Relaxed structures from a DFT study of the ligand transfer F* + SiBr4 → Br* + SiFBr3, which hands Br to a top Zn atom (originally bonded to 4 F and 1 O) on fluorinated wurtzite ZnO(10-10), with 11.9 F per nm²

They can include metastable forms and reference structures, such as a clean host or a free molecule. Learned potentials proposed many of the starting structures, and made any amorphous part.

A slab (Br4F32O48SiZn64), relaxed in r2SCAN+rVV10 with the first 72 atoms held:
149
Lattice="12.232 0 0 -5.4269 10.9622 0 0 0 30" pbc="T T F"
F 7.604 2.604 6
F 3.189 5.344 6
F -1.225 8.085 6
F 6.592 10.825 6
F 5.708 0.108 6.566
F 1.293 2.848 6.566
F 9.11 5.589 6.566
F 4.696 8.329 6.566
Zn 0.763 1.065 7.164
Zn 8.58 3.806 7.164
Zn 4.166 6.546 7.164
Zn -0.249 9.287 7.164
Zn 6.806 1.475 7.353
Zn 2.391 4.216 7.353
Zn -2.023 6.957 7.353
Zn 5.794 9.697 7.353
O 2.419 0.333 7.753
O 10.237 3.073 7.753
O 5.822 5.814 7.753
O 1.407 8.554 7.753
F 8.484 0.379 7.923
F 4.069 3.119 7.923
F -0.345 5.86 7.923
F 7.472 8.6 7.923
O 11.643 0.29 8.563
Zn 10.093 1.431 8.645
O 7.228 3.031 8.563
Zn 5.678 4.171 8.645
O 2.813 5.771 8.563
Zn 1.264 6.912 8.645
O -1.601 8.512 8.563
Zn -3.151 9.652 8.645
Zn 3.641 1.34 8.679
Zn -0.774 4.081 8.679
Zn 7.043 6.822 8.679
Zn 2.629 9.562 8.679
F 5.519 0.695 8.988
F 1.105 3.436 8.988
F 8.922 6.176 8.988
F 4.507 8.917 8.988
Zn 12.2 0.006 10.413
Zn 7.785 2.747 10.413
Zn 3.371 5.487 10.413
Zn -1.044 8.228 10.413
O 9.46 1.704 10.505
O 5.045 4.444 10.505
O 0.63 7.185 10.505
O -3.784 9.925 10.505
O 3.331 1.725 10.573
O -1.083 4.466 10.573
O 6.734 7.206 10.573
O 2.319 9.947 10.573
Zn 6.114 0.017 10.766
Zn 1.699 2.757 10.766
Zn -2.716 5.498 10.766
Zn 5.102 8.238 10.766
Zn 9.171 0.023 11.44
Zn 10.832 2.724 11.447
Zn 4.756 2.763 11.44
Zn 0.342 5.504 11.44
Zn 6.417 5.465 11.447
Zn -4.073 8.244 11.44
Zn 2.002 8.205 11.447
Zn -2.412 10.946 11.447
O 0.27 1.677 11.48
O 6.446 1.766 11.519
O 8.087 4.417 11.48
O 2.031 4.507 11.519
O -2.384 7.247 11.519
O 3.673 7.158 11.48
O -0.742 9.898 11.48
O 5.433 9.988 11.519
O 2.48 0.295 13.341
O 8.666 0.387 13.311
Zn 0.796 1.328 13.348
O 10.302 3.033 13.345
O 4.251 3.129 13.31
Zn 8.615 4.065 13.346
O 5.882 5.773 13.344
O -0.158 5.876 13.306
Zn 4.196 6.804 13.348
O 1.471 8.514 13.344
O 7.652 8.61 13.306
Zn -0.212 9.55 13.346
Zn 6.986 1.406 13.373
Zn 2.574 4.149 13.377
Zn -1.837 6.894 13.374
Zn 5.976 9.631 13.375
Zn -0.498 4.124 14.046
Zn 7.32 6.855 14.046
Zn 2.906 9.596 14.048
Zn 3.913 1.376 14.052
O 5.552 0.34 14.214
O 1.135 3.081 14.213
O 8.957 5.822 14.191
O 4.542 8.558 14.208
O 11.675 0.335 14.336
O 7.263 3.069 14.331
O 2.844 5.814 14.34
O -1.564 8.56 14.333
Zn 9.997 1.367 14.427
Zn 5.588 4.107 14.428
Zn 1.167 6.851 14.435
Zn -3.247 9.588 14.421
F 3.309 2.036 15.834
F -1.08 4.836 15.812
F 6.74 7.532 15.83
F 2.309 10.252 15.834
Zn 1.427 2.708 16.109
Zn 9.269 5.454 16.09
Zn 4.858 8.172 16.098
Zn 0.431 10.923 16.106
Zn 0.077 0.057 16.189
Zn 7.901 2.793 16.185
Zn 3.481 5.529 16.192
Zn -0.927 8.291 16.188
O 9.437 1.64 16.281
O 5.024 4.384 16.277
O 0.617 7.146 16.289
O -3.802 9.881 16.267
F -2.57 7.25 16.817
F 6.291 1.731 16.889
F 1.855 4.479 16.879
F 5.277 9.946 16.875
O 8.025 4.469 17.004
O 0.231 1.702 17.075
O 3.654 7.18 17.062
O -0.786 9.94 17.068
Zn 9.024 0.067 17.463
Zn 4.614 2.827 17.464
Zn 0.19 5.585 17.493
Zn 8.012 8.319 17.475
Zn -2.449 10.671 17.639
Zn 10.797 2.394 17.686
Zn 6.394 5.172 17.677
Zn 1.997 7.899 17.66
F -0.934 4.201 18.216
F 3.509 1.481 18.268
F 6.904 6.961 18.265
F 2.498 9.68 18.272
F 9.874 1.138 18.831
F 5.462 3.918 18.826
F 1.109 6.637 18.83
F -3.396 9.453 18.817
Br -1.993 6.853 20.032
Br 8.422 3.777 20.313
Si -2.26 5.028 21.24
Br -0.377 3.922 21.408
Br 9.3 5.629 23.238

A slab (Br4F32O48SiZn64), relaxed in r2SCAN+rVV10 with the first 72 atoms held:
149
Lattice="12.232 0 0 -5.4269 10.9622 0 0 0 30" pbc="T T F"
F 7.604 2.604 6
F 3.189 5.344 6
F -1.225 8.085 6
F 6.592 10.825 6
F 5.708 0.108 6.566
F 1.293 2.848 6.566
F 9.11 5.589 6.566
F 4.696 8.329 6.566
Zn 0.763 1.065 7.164
Zn 8.58 3.806 7.164
Zn 4.166 6.546 7.164
Zn -0.249 9.287 7.164
Zn 6.806 1.475 7.353
Zn 2.391 4.216 7.353
Zn -2.023 6.957 7.353
Zn 5.794 9.697 7.353
O 2.419 0.333 7.753
O 10.237 3.073 7.753
O 5.822 5.814 7.753
O 1.407 8.554 7.753
F 8.484 0.379 7.923
F 4.069 3.119 7.923
F -0.345 5.86 7.923
F 7.472 8.6 7.923
O 11.643 0.29 8.563
Zn 10.093 1.431 8.645
O 7.228 3.031 8.563
Zn 5.678 4.171 8.645
O 2.813 5.771 8.563
Zn 1.264 6.912 8.645
O -1.601 8.512 8.563
Zn -3.151 9.652 8.645
Zn 3.641 1.34 8.679
Zn -0.774 4.081 8.679
Zn 7.043 6.822 8.679
Zn 2.629 9.562 8.679
F 5.519 0.695 8.988
F 1.105 3.436 8.988
F 8.922 6.176 8.988
F 4.507 8.917 8.988
Zn 12.2 0.006 10.413
Zn 7.785 2.747 10.413
Zn 3.371 5.487 10.413
Zn -1.044 8.228 10.413
O 9.46 1.704 10.505
O 5.045 4.444 10.505
O 0.63 7.185 10.505
O -3.784 9.925 10.505
O 3.331 1.725 10.573
O -1.083 4.466 10.573
O 6.734 7.206 10.573
O 2.319 9.947 10.573
Zn 6.114 0.017 10.766
Zn 1.699 2.757 10.766
Zn -2.716 5.498 10.766
Zn 5.102 8.238 10.766
Zn 9.171 0.023 11.44
Zn 10.832 2.724 11.447
Zn 4.756 2.763 11.44
Zn 0.342 5.504 11.44
Zn 6.417 5.465 11.447
Zn -4.073 8.244 11.44
Zn 2.002 8.205 11.447
Zn -2.412 10.946 11.447
O 0.27 1.677 11.48
O 6.446 1.766 11.519
O 8.087 4.417 11.48
O 2.031 4.507 11.519
O -2.384 7.247 11.519
O 3.673 7.158 11.48
O -0.742 9.898 11.48
O 5.433 9.988 11.519
O 2.481 0.291 13.344
O 8.667 0.389 13.307
Zn 0.799 1.325 13.347
O 10.303 3.036 13.344
O 4.248 3.133 13.308
Zn 8.615 4.061 13.343
O 5.88 5.773 13.34
O -0.156 5.868 13.315
Zn 4.194 6.804 13.348
O 1.473 8.51 13.35
O 7.656 8.61 13.309
Zn -0.208 9.551 13.344
Zn 6.996 1.419 13.372
Zn 2.568 4.152 13.379
Zn -1.838 6.886 13.372
Zn 5.978 9.625 13.372
Zn 3.912 1.378 14.048
Zn 7.317 6.857 14.045
Zn 2.906 9.598 14.047
Zn -0.499 4.12 14.063
O 5.557 0.351 14.188
O 1.136 3.077 14.216
O 8.952 5.815 14.193
O 4.54 8.559 14.208
O 11.673 0.332 14.327
O 7.268 3.077 14.349
O 2.842 5.816 14.344
O -1.555 8.551 14.321
Zn 10 1.368 14.418
Zn 5.584 4.108 14.421
Zn 1.164 6.851 14.448
Zn -3.232 9.579 14.427
F 3.335 2.052 15.835
F -1.098 4.802 15.843
F 6.713 7.495 15.83
F 2.311 10.278 15.83
Zn 1.443 2.692 16.11
Zn 9.245 5.444 16.085
Zn 4.842 8.17 16.099
Zn 0.434 10.952 16.083
Zn 0.079 0.032 16.171
Zn 7.912 2.809 16.204
Zn 3.481 5.532 16.197
Zn -0.928 8.285 16.185
O 9.449 1.649 16.269
O 5.036 4.395 16.272
O 0.606 7.132 16.31
O -3.809 9.855 16.268
F -2.593 7.255 16.773
F 6.301 1.741 16.897
F 1.869 4.467 16.871
F 5.263 9.947 16.874
O -0.832 9.977 16.974
O 0.261 1.665 17.068
O 8.062 4.459 17.086
O 3.635 7.185 17.068
Zn 9.022 0.078 17.455
Zn 4.619 2.835 17.473
Zn 0.196 5.559 17.504
Zn 8.01 8.314 17.485
Zn 10.826 2.37 17.653
Zn 6.388 5.178 17.654
Zn 1.981 7.891 17.693
Zn -2.463 10.668 17.662
F 3.524 1.478 18.274
F -0.832 4.123 18.253
F 6.897 6.961 18.269
F 2.494 9.687 18.262
F 9.845 1.175 18.822
F 5.443 3.952 18.824
F -3.446 9.478 18.835
F 1.117 6.599 18.853
Br -2.212 6.452 19.833
Br -0.213 9.461 20.103
Si -1.294 7.907 21.221
Br -2.872 8.832 22.416
Br 0.116 6.836 22.504

A slab (BrF31O48Zn64), relaxed in r2SCAN+rVV10 with the first 72 atoms held:
144
Lattice="12.232 0 0 -5.4269 10.9622 0 0 0 30" pbc="T T F"
F 7.604 2.604 6
F 3.189 5.344 6
F -1.225 8.085 6
F 6.592 10.825 6
F 5.708 0.108 6.566
F 1.293 2.848 6.566
F 9.11 5.589 6.566
F 4.696 8.329 6.566
Zn 0.763 1.065 7.164
Zn 8.58 3.806 7.164
Zn 4.166 6.546 7.164
Zn -0.249 9.287 7.164
Zn 6.806 1.475 7.353
Zn 2.391 4.216 7.353
Zn -2.023 6.957 7.353
Zn 5.794 9.697 7.353
O 2.419 0.333 7.753
O 10.237 3.073 7.753
O 5.822 5.814 7.753
O 1.407 8.554 7.753
F 8.484 0.379 7.923
F 4.069 3.119 7.923
F -0.345 5.86 7.923
F 7.472 8.6 7.923
O 11.643 0.29 8.563
Zn 10.093 1.431 8.645
O 7.228 3.031 8.563
Zn 5.678 4.171 8.645
O 2.813 5.771 8.563
Zn 1.264 6.912 8.645
O -1.601 8.512 8.563
Zn -3.151 9.652 8.645
Zn 3.641 1.34 8.679
Zn -0.774 4.081 8.679
Zn 7.043 6.822 8.679
Zn 2.629 9.562 8.679
F 5.519 0.695 8.988
F 1.105 3.436 8.988
F 8.922 6.176 8.988
F 4.507 8.917 8.988
Zn 12.2 0.006 10.413
Zn 7.785 2.747 10.413
Zn 3.371 5.487 10.413
Zn -1.044 8.228 10.413
O 9.46 1.704 10.505
O 5.045 4.444 10.505
O 0.63 7.185 10.505
O -3.784 9.925 10.505
O 3.331 1.725 10.573
O -1.083 4.466 10.573
O 6.734 7.206 10.573
O 2.319 9.947 10.573
Zn 6.114 0.017 10.766
Zn 1.699 2.757 10.766
Zn -2.716 5.498 10.766
Zn 5.102 8.238 10.766
Zn 9.171 0.023 11.44
Zn 10.832 2.724 11.447
Zn 4.756 2.763 11.44
Zn 0.342 5.504 11.44
Zn 6.417 5.465 11.447
Zn -4.073 8.244 11.44
Zn 2.002 8.205 11.447
Zn -2.412 10.946 11.447
O 0.27 1.677 11.48
O 6.446 1.766 11.519
O 8.087 4.417 11.48
O 2.031 4.507 11.519
O -2.384 7.247 11.519
O 3.673 7.158 11.48
O -0.742 9.898 11.48
O 5.433 9.988 11.519
O 2.483 0.291 13.344
O 8.663 0.39 13.306
Zn 0.799 1.325 13.346
O 10.298 3.038 13.343
O 4.249 3.13 13.307
Zn 8.611 4.069 13.348
O 5.883 5.776 13.341
O -0.161 5.873 13.306
Zn 4.198 6.806 13.347
O 1.469 8.515 13.34
O 7.658 8.61 13.31
Zn -0.215 9.548 13.349
Zn 6.986 1.411 13.375
Zn 2.572 4.151 13.376
Zn -1.841 6.891 13.377
Zn 5.979 9.628 13.374
Zn 3.915 1.379 14.05
Zn -0.498 4.122 14.045
Zn 2.904 9.598 14.044
Zn 7.317 6.858 14.05
O 5.55 0.342 14.209
O 1.134 3.08 14.209
O 8.954 5.821 14.211
O 4.541 8.561 14.207
O 11.676 0.333 14.332
O 7.257 3.077 14.335
O 2.843 5.816 14.335
O -1.556 8.549 14.347
Zn 9.999 1.367 14.415
Zn 5.578 4.112 14.425
Zn 1.167 6.854 14.428
Zn -3.234 9.582 14.425
F 3.321 2.057 15.828
F -1.083 4.831 15.819
F 6.717 7.52 15.832
F 2.298 10.254 15.822
Zn 1.436 2.701 16.104
Zn 9.25 5.445 16.109
Zn 4.839 8.183 16.102
Zn 0.426 10.931 16.105
Zn 0.087 0.046 16.181
Zn 7.893 2.802 16.19
Zn 3.458 5.547 16.196
Zn -0.918 8.274 16.21
O 9.435 1.651 16.262
O 5.008 4.405 16.268
O 0.633 7.13 16.288
O -3.798 9.863 16.271
F 6.273 1.747 16.88
F 1.832 4.486 16.88
F -2.545 7.215 16.882
F 5.274 9.955 16.874
O 0.239 1.693 17.061
O 8.023 4.459 17.051
O 3.613 7.206 17.059
O -0.788 9.939 17.057
Zn 9.033 0.101 17.458
Zn 4.601 2.841 17.469
Zn 0.146 5.565 17.467
Zn 8.018 8.309 17.475
Zn 10.803 2.395 17.654
Zn 6.369 5.182 17.655
Zn 1.978 7.944 17.686
Zn -2.444 10.651 17.662
F -0.981 4.178 18.226
F 3.507 1.474 18.26
F 6.907 6.958 18.263
F 2.506 9.74 18.262
F 9.858 1.189 18.827
F 5.391 3.98 18.821
F -3.393 9.426 18.825
Br 0.759 6.834 19.439
